Relaxed structures from a DFT study of Ti on Si's site at the 90° Shockley partial in Si (Fd-3m)

They can include metastable forms and reference structures, such as a clean host or a free molecule. Learned potentials proposed many of the starting structures, and made any amorphous part.

The defect in the dipole's cell (Si575Ti, charge -2), relaxed in r2SCAN:
576
Lattice="18.8602 -18.9094 0.0129 21.0645 18.9094 -0.0214 0 0 15.3992" pbc="T T T"
Si 21.825 -15.345 0.014
Si 21.737 -12.988 0.012
Si 17.28 -12.209 0.01
Si 23.922 -12.156 0.014
Si 10.544 -9.877 0.009
Si 17.256 -9.844 0.011
Si 23.899 -9.814 0.014
Si 19.481 -9.055 0.013
Si 19.514 -6.695 0.017
Si 26.13 -6.69 0.015
Si 8.264 -5.881 0.005
Si 15.067 -5.902 0.007
Si 21.74 -5.901 0.019
Si 28.342 -5.923 0.039
Si 15.171 -3.536 0.01
Si 21.849 -3.545 0.021
Si 3.679 -2.753 0.011
Si 17.442 -2.76 0.013
Si 24.082 -2.752 0.017
Si 17.75 -0.413 0.022
Si 24.29 -0.398 0.043
Si 1.078 0.398 0.011
Si 19.984 0.399 0.01
Si 20.272 2.747 0.017
Si 26.976 2.744 0.024
Si 7.343 2.794 0.001
Si 13.754 2.89 0.022
Si 29.316 3.395 0.017
Si 22.517 3.547 0.019
Si 15.966 3.596 0.014
Si 29.352 5.802 0.009
Si 16.026 5.932 0.013
Si 22.627 5.905 0.011
Si 31.596 6.628 -0.014
Si 18.236 6.707 0.008
Si 24.868 6.685 0.014
Si 11.646 9.067 -0.006
Si 18.254 9.054 0.003
Si 24.898 9.051 0.003
Si 13.856 9.819 0.023
Si 27.134 9.831 0.008
Si 20.461 9.851 -0.002
Si 13.831 12.149 0.047
Si 20.423 12.207 -0.012
Si 27.108 12.207 -0.005
Si 22.632 12.999 -0.011
Si 22.535 15.357 -0.019
Si 28.399 -3.578 0.055
Si 30.609 -2.852 0.129
Si 3.345 -0.394 0.07
Si 7.633 0.431 0.069
Si 26.506 0.427 0.101
Si 13.359 0.607 0.269
Si 31.09 -0.588 0.593
Si 11.143 0.615 1.258
Si 33.295 -0.598 1.622
Si 11.725 -3.427 1.807
Si 10.585 2.867 1.762
Si 16.311 -16.15 1.92
Si 18.514 -15.348 1.932
Si 18.417 -12.991 1.932
Si 25.025 -12.955 1.925
Si 13.887 -12.263 1.928
Si 20.625 -12.198 1.935
Si 13.888 -9.87 1.925
Si 20.594 -9.841 1.935
Si 27.188 -9.815 1.913
Si 16.127 -9.067 1.938
Si 29.407 -9.093 1.933
Si 9.431 -9.043 1.936
Si 22.802 -9.038 1.94
Si 29.403 -6.773 1.944
Si 16.164 -6.692 1.943
Si 22.83 -6.688 1.943
Si 9.438 -6.639 1.926
Si 18.408 -5.91 1.944
Si 25.045 -5.904 1.939
Si 11.688 -5.827 1.867
Si 25.131 -3.552 1.947
Si 4.837 -3.529 1.939
Si 33.742 -2.884 1.903
Si 20.763 -2.751 1.948
Si 14.061 -2.704 1.914
Si 37.688 0.398 1.869
Si 16.982 2.746 1.943
Si 4.076 2.764 1.929
Si 32.717 3.372 1.908
Si 19.206 3.543 1.945
Si 6.228 3.611 1.904
Si 12.721 3.727 1.926
Si 32.711 5.789 1.908
Si 19.309 5.898 1.935
Si 25.98 5.897 1.947
Si 12.741 6.035 1.935
Si 14.96 6.73 1.938
Si 21.531 6.699 1.936
Si 8.344 6.771 1.866
Si 28.269 9.027 1.931
Si 14.961 9.057 1.942
Si 21.563 9.059 1.926
Si 17.159 9.846 1.926
Si 23.786 9.851 1.926
Si 17.119 12.19 1.915
Si 23.759 12.216 1.917
Si 19.31 12.991 1.912
Si 25.983 13.014 1.919
Si 19.206 15.342 1.894
Si 21.393 16.146 1.901
Si 21.067 18.504 1.9
Si 31.6 -6.017 2.01
Si 18.517 -3.548 1.951
Si 27.345 -2.78 1.975
Si 7.062 -2.702 1.952
Si 14.542 -0.378 2.015
Si 20.993 -0.396 1.966
Si 27.561 -0.419 1.981
Si 4.478 0.417 1.992
Si 16.761 0.394 1.974
Si 23.227 0.413 1.959
Si 30.364 2.635 2.012
Si 23.604 2.755 1.951
Si 25.887 3.534 1.965
Si 28.25 6.627 1.95
Si 31.577 -3.695 2.056
Si 6.793 -0.336 2.103
Si 29.782 0.327 2.289
Si 11.244 -0.343 3.467
Si 34.265 0.334 3.619
Si 9.472 3.685 3.697
Si 15.06 -13.014 3.847
Si 26.089 -9.065 3.846
Si 12.775 -9.034 3.842
Si 12.793 -6.635 3.823
Si 10.665 -2.649 3.754
Si 36.571 -0.414 3.752
Si 1.093 0.405 3.824
Si 33.981 2.699 3.803
Si 13.696 2.781 3.834
Si 36.204 3.529 3.818
Si 9.453 6.01 3.768
Si 31.606 6.633 3.843
Si 18.246 9.034 3.846
Si 20.452 9.84 3.85
Si 27.153 9.868 3.847
Si 20.418 12.196 3.838
Si 27.15 12.259 3.839
Si 16.023 12.958 3.848
Si 22.624 12.99 3.839
Si 22.521 15.347 3.826
Si 18.108 16.147 3.818
Si 19.642 -16.145 3.857
Si 21.829 -15.341 3.864
Si 21.732 -12.99 3.86
Si 17.283 -12.215 3.855
Si 23.925 -12.191 3.859
Si 10.547 -9.873 3.856
Si 17.259 -9.851 3.858
Si 23.889 -9.847 3.861
Si 19.484 -9.06 3.861
Si 19.518 -6.7 3.864
Si 26.091 -6.736 3.862
Si 28.307 -6.033 3.865
Si 15.053 -5.874 3.867
Si 21.741 -5.901 3.868
Si 8.326 -5.801 3.859
Si 28.325 -3.725 3.878
Si 34.815 -3.608 3.851
Si 15.13 -3.499 3.876
Si 21.844 -3.546 3.87
Si 8.315 -3.386 3.851
Si 3.657 -2.762 3.854
Si 24.069 -2.752 3.871
Si 17.42 -2.747 3.88
Si 3.329 -0.402 3.858
Si 24.283 -0.397 3.876
Si 13.443 0.422 3.908
Si 19.97 0.401 3.923
Si 26.502 0.381 3.878
Si 20.275 2.749 3.876
Si 26.982 2.711 3.903
Si 7.297 2.896 3.856
Si 15.917 3.541 3.864
Si 22.52 3.553 3.876
Si 29.354 5.825 3.906
Si 16.006 5.891 3.859
Si 22.632 5.914 3.863
Si 18.219 6.684 3.857
Si 24.874 6.704 3.866
Si 11.648 6.772 3.857
Si 11.643 9.092 3.863
Si 24.912 9.075 3.853
Si 13.864 9.808 3.873
Si 13.847 12.13 3.896
Si 30.467 -2.877 3.993
Si 17.714 -0.399 3.95
Si 29.32 3.427 3.963
Si 7.706 0.605 4.121
Si 29.902 -0.625 4.492
Si 9.911 0.608 5.125
Si 27.722 -0.605 5.596
Si 10.45 2.852 5.63
Si 11.716 -3.436 5.74
Si 33.441 -0.423 5.653
Si 37.697 0.396 5.679
Si 8.358 6.751 5.718
Si 19.223 15.346 5.744
Si 21.101 18.513 5.726
Si 16.297 -16.154 5.769
Si 18.504 -15.356 5.782
Si 18.411 -12.997 5.784
Si 25.023 -12.941 5.798
Si 13.938 -12.208 5.774
Si 20.62 -12.205 5.787
Si 13.913 -9.833 5.766
Si 20.587 -9.849 5.789
Si 27.196 -9.825 5.766
Si 22.795 -9.054 5.786
Si 29.402 -9.062 5.799
Si 9.432 -9.043 5.782
Si 16.148 -9.05 5.781
Si 16.18 -6.683 5.782
Si 22.817 -6.707 5.793
Si 29.399 -6.739 5.81
Si 9.437 -6.644 5.781
Si 31.609 -6.008 5.826
Si 18.423 -5.906 5.79
Si 25.028 -5.934 5.789
Si 11.683 -5.832 5.762
Si 25.092 -3.597 5.798
Si 4.82 -3.546 5.773
Si 18.533 -3.549 5.793
Si 27.304 -2.889 5.793
Si 33.706 -2.792 5.755
Si 7.03 -2.705 5.767
Si 14.022 -2.698 5.825
Si 20.781 -2.748 5.8
Si 21.075 -0.4 5.826
Si 4.313 0.41 5.813
Si 23.316 0.408 5.83
Si 16.965 2.744 5.797
Si 4.077 2.775 5.778
Si 23.611 2.758 5.803
Si 19.197 3.54 5.796
Si 25.881 3.534 5.81
Si 32.858 3.506 5.764
Si 6.235 3.632 5.8
Si 12.665 3.582 5.761
Si 12.707 5.929 5.769
Si 19.304 5.898 5.786
Si 25.979 5.901 5.794
Si 32.783 5.88 5.763
Si 14.928 6.677 5.781
Si 21.529 6.695 5.787
Si 28.23 6.681 5.799
Si 14.95 9.011 5.785
Si 21.56 9.055 5.776
Si 28.26 9.062 5.778
Si 17.152 9.812 5.77
Si 23.784 9.847 5.777
Si 17.128 12.155 5.757
Si 23.752 12.209 5.765
Si 19.311 12.988 5.76
Si 25.975 12.999 5.764
Si 21.409 16.15 5.752
Si 31.581 -3.684 5.864
Si 6.525 -0.371 5.879
Si 16.591 0.404 5.871
Si 30.634 2.682 5.861
Si 14.272 -0.338 5.959
Si 31.261 0.372 6.081
Si 9.816 -0.371 7.312
Si 34.826 -3.636 7.647
Si 10.414 -2.679 7.597
Si 36.726 -0.408 7.636
Si 26.83 0.342 7.639
Si 34.518 0.369 7.564
Si 9.468 3.677 7.59
Si 9.444 6.001 7.646
Si 19.635 -16.148 7.711
Si 21.825 -15.346 7.715
Si 15.07 -12.996 7.706
Si 21.736 -12.988 7.713
Si 17.291 -12.201 7.711
Si 23.922 -12.158 7.715
Si 10.552 -9.86 7.709
Si 17.262 -9.836 7.712
Si 23.899 -9.815 7.714
Si 12.786 -9.05 7.693
Si 19.488 -9.049 7.715
Si 26.107 -9.033 7.693
Si 12.817 -6.667 7.674
Si 19.522 -6.689 7.72
Si 26.13 -6.693 7.712
Si 8.263 -5.88 7.706
Si 15.072 -5.896 7.709
Si 21.75 -5.894 7.722
Si 28.344 -5.928 7.735
Si 28.396 -3.584 7.746
Si 8.189 -3.506 7.695
Si 15.174 -3.532 7.712
Si 21.86 -3.535 7.727
Si 3.68 -2.753 7.713
Si 17.446 -2.756 7.719
Si 24.096 -2.742 7.725
Si 17.758 -0.41 7.733
Si 24.492 -0.403 7.696
Si 1.073 0.398 7.72
Si 19.999 0.399 7.731
Si 20.276 2.748 7.722
Si 27.048 2.71 7.695
Si 34.015 2.707 7.693
Si 7.341 2.794 7.701
Si 13.75 2.891 7.723
Si 22.523 3.547 7.728
Si 29.349 3.463 7.721
Si 36.222 3.547 7.688
Si 15.962 3.599 7.717
Si 29.364 5.849 7.702
Si 16.023 5.933 7.714
Si 22.629 5.906 7.715
Si 11.648 6.747 7.69
Si 18.233 6.709 7.709
Si 24.87 6.687 7.719
Si 31.613 6.652 7.687
Si 11.643 9.072 7.701
Si 18.253 9.056 7.703
Si 24.899 9.053 7.705
Si 13.864 9.795 7.706
Si 27.133 9.837 7.709
Si 20.46 9.853 7.699
Si 13.848 12.116 7.717
Si 20.423 12.209 7.69
Si 27.107 12.211 7.695
Si 16.03 12.936 7.67
Si 22.632 13.002 7.691
Si 22.535 15.36 7.684
Si 18.116 16.136 7.663
Si 30.614 -2.866 7.826
Si 3.343 -0.394 7.774
Si 7.629 0.43 7.769
Si 13.352 0.608 7.971
Si 31.153 -0.605 8.233
Si 11.138 0.616 8.96
Si 33.328 -0.62 9.305
Si 11.725 -3.426 9.507
Si 10.582 2.868 9.463
Si 16.312 -16.149 9.631
Si 18.515 -15.347 9.637
Si 18.418 -12.99 9.636
Si 25.025 -12.953 9.626
Si 13.9 -12.246 9.629
Si 20.626 -12.197 9.637
Si 13.897 -9.857 9.626
Si 20.597 -9.841 9.637
Si 27.188 -9.812 9.615
Si 16.134 -9.058 9.639
Si 29.401 -9.076 9.641
Si 9.433 -9.04 9.638
Si 22.805 -9.037 9.641
Si 16.172 -6.684 9.645
Si 22.838 -6.688 9.645
Si 9.439 -6.637 9.626
Si 18.417 -5.903 9.646
Si 25.054 -5.904 9.64
Si 11.688 -5.825 9.568
Si 25.148 -3.556 9.647
Si 4.835 -3.53 9.643
Si 33.767 -2.907 9.583
Si 14.06 -2.704 9.614
Si 21.085 -0.396 9.65
Si 23.37 0.393 9.626
Si 37.687 0.398 9.604
Si 23.641 2.744 9.64
Si 4.075 2.765 9.63
Si 16.98 2.75 9.645
Si 32.74 3.41 9.608
Si 19.205 3.547 9.645
Si 25.928 3.497 9.641
Si 6.227 3.612 9.606
Si 12.718 3.728 9.627
Si 32.73 5.815 9.609
Si 19.307 5.901 9.635
Si 25.999 5.874 9.631
Si 12.74 6.036 9.636
Si 14.958 6.733 9.638
Si 21.53 6.701 9.636
Si 8.344 6.774 9.568
Si 28.27 9.032 9.631
Si 14.959 9.06 9.643
Si 21.561 9.061 9.627
Si 17.158 9.846 9.626
Si 23.786 9.852 9.627
Si 17.118 12.189 9.616
Si 23.758 12.217 9.619
Si 19.309 12.992 9.614
Si 25.982 13.013 9.622
Si 19.207 15.343 9.601
Si 21.392 16.148 9.606
Si 21.066 18.505 9.617
Si 29.402 -6.75 9.656
Si 31.624 -6.077 9.672
Si 31.628 -3.778 9.702
Si 18.529 -3.541 9.653
Si 27.37 -2.782 9.678
Si 7.06 -2.703 9.653
Si 20.779 -2.744 9.651
Si 14.538 -0.377 9.715
Si 27.731 -0.443 9.675
Si 4.476 0.417 9.695
Si 16.755 0.398 9.673
Si 30.41 2.69 9.682
Si 28.257 6.637 9.65
Si 6.791 -0.336 9.805
Si 30.055 0.365 9.989
Si 11.242 -0.343 11.167
Si 34.187 0.308 11.358
Si 9.472 3.686 11.398
Si 12.775 -9.033 11.543
Si 26.103 -9.042 11.548
Si 12.795 -6.635 11.524
Si 10.664 -2.649 11.454
Si 36.521 -0.419 11.469
Si 1.095 0.407 11.536
Si 33.959 2.683 11.512
Si 13.695 2.78 11.533
Si 36.186 3.52 11.523
Si 9.453 6.011 11.469
Si 31.606 6.635 11.543
Si 18.242 9.038 11.549
Si 24.916 9.065 11.546
Si 20.414 12.197 11.541
Si 27.15 12.254 11.541
Si 16.019 12.955 11.549
Si 22.621 12.99 11.541
Si 22.517 15.346 11.531
Si 18.097 16.147 11.522
Si 19.644 -16.142 11.561
Si 21.831 -15.336 11.566
Si 15.053 -13.021 11.551
Si 21.737 -12.984 11.562
Si 17.278 -12.219 11.558
Si 23.93 -12.18 11.561
Si 10.549 -9.873 11.557
Si 17.259 -9.853 11.559
Si 23.901 -9.832 11.562
Si 19.484 -9.06 11.562
Si 19.524 -6.7 11.565
Si 26.118 -6.704 11.567
Si 28.33 -5.961 11.589
Si 15.054 -5.873 11.566
Si 21.749 -5.898 11.568
Si 8.326 -5.803 11.56
Si 28.429 -3.633 11.586
Si 34.807 -3.614 11.557
Si 15.132 -3.498 11.575
Si 21.861 -3.544 11.57
Si 8.315 -3.387 11.551
Si 3.654 -2.763 11.557
Si 24.093 -2.754 11.57
Si 30.648 -2.838 11.58
Si 17.422 -2.745 11.576
Si 3.329 -0.402 11.563
Si 17.731 -0.399 11.632
Si 24.395 -0.412 11.575
Si 13.439 0.422 11.606
Si 19.997 0.398 11.588
Si 26.648 0.364 11.618
Si 20.285 2.748 11.566
Si 27.019 2.705 11.594
Si 7.298 2.896 11.557
Si 15.914 3.548 11.564
Si 22.532 3.545 11.558
Si 29.361 5.818 11.598
Si 16.003 5.9 11.562
Si 22.638 5.907 11.555
Si 18.217 6.687 11.557
Si 24.883 6.69 11.55
Si 11.647 6.775 11.557
Si 11.641 9.095 11.564
Si 13.863 9.811 11.577
Si 20.45 9.841 11.55
Si 27.155 9.862 11.55
Si 13.843 12.131 11.601
Si 29.34 3.423 11.655
Si 7.708 0.606 11.821
Ti 29.216 -0.843 11.958
Si 9.912 0.608 12.825
Si 10.451 2.853 13.33
Si 11.716 -3.437 13.439
Si 33.236 -0.455 13.359
Si 37.672 0.389 13.381
Si 8.358 6.753 13.418
Si 19.208 15.347 13.449
Si 21.085 18.512 13.428
Si 16.286 -16.159 13.471
Si 18.497 -15.358 13.483
Si 18.409 -12.998 13.485
Si 25.024 -12.939 13.498
Si 13.915 -12.229 13.475
Si 20.62 -12.203 13.487
Si 13.904 -9.849 13.466
Si 20.591 -9.845 13.489
Si 27.196 -9.823 13.467
Si 16.139 -9.058 13.48
Si 29.4 -9.057 13.497
Si 9.431 -9.049 13.483
Si 22.801 -9.043 13.486
Si 16.176 -6.69 13.48
Si 22.83 -6.692 13.494
Si 29.402 -6.733 13.517
Si 9.437 -6.648 13.481
Si 31.607 -6.002 13.538
Si 18.419 -5.91 13.486
Si 25.046 -5.907 13.493
Si 11.682 -5.834 13.462
Si 31.561 -3.686 13.543
Si 18.533 -3.552 13.488
Si 25.146 -3.564 13.49
Si 4.821 -3.548 13.473
Si 27.357 -2.777 13.52
Si 33.686 -2.794 13.455
Si 7.031 -2.706 13.467
Si 14.022 -2.699 13.523
Si 20.78 -2.749 13.491
Si 21.071 -0.401 13.498
Si 4.32 0.411 13.513
Si 23.306 0.407 13.484
Si 30.58 2.564 13.548
Si 16.968 2.744 13.491
Si 4.079 2.776 13.478
Si 23.609 2.755 13.492
Si 19.201 3.539 13.486
Si 25.878 3.533 13.489
Si 32.798 3.455 13.466
Si 6.237 3.634 13.5
Si 12.667 3.582 13.459
Si 32.758 5.841 13.461
Si 12.709 5.928 13.467
Si 19.306 5.897 13.482
Si 25.979 5.897 13.485
Si 14.925 6.688 13.487
Si 21.532 6.692 13.48
Si 28.235 6.661 13.498
Si 14.943 9.027 13.497
Si 28.262 9.047 13.481
Si 21.561 9.052 13.473
Si 17.149 9.816 13.474
Si 23.786 9.839 13.471
Si 17.119 12.158 13.463
Si 23.753 12.204 13.463
Si 19.304 12.99 13.462
Si 25.975 12.997 13.464
Si 21.397 16.149 13.455
Si 6.529 -0.371 13.579
Si 16.598 0.403 13.555
Si 27.598 -0.433 13.69
Si 14.276 -0.338 13.652
Si 30.922 0.175 13.708
Si 9.819 -0.371 15.011
Si 34.432 0.342 15.218
Si 10.415 -2.68 15.296
Si 36.666 -0.412 15.323
Si 9.47 3.677 15.289
Si 9.445 6.001 15.345
Si 19.636 -16.148 15.407
Si 15.058 -13.01 15.403
Si 12.778 -9.061 15.392
Si 26.107 -9.031 15.392
Si 12.813 -6.675 15.373
Si 34.795 -3.63 15.358
Si 8.191 -3.507 15.394
Si 33.985 2.682 15.382
Si 36.197 3.534 15.385
Si 11.65 6.743 15.386
Si 16.02 12.944 15.378
Si 18.091 16.137 15.368
